Relaxed crystal structures

LaTaO4 (Pbca), relaxed in HSEsol:
{"group": "Pbca", "cell": {"a": 7.48, "b": 7.859, "c": 11.039}, "sites": [["La", "8c", 0.2319, 0.1277, 0.0269], ["Ta", "8c", 0.0016, 0.6225, 0.7521], ["O", "8c", 0.0122, 0.1255, 0.2336], ["O", "8c", 0.0754, 0.1096, 0.5829], ["O", "8c", 0.0661, 0.6374, 0.5784], ["O", "8c", 0.2494, 0.1268, 0.808]]}
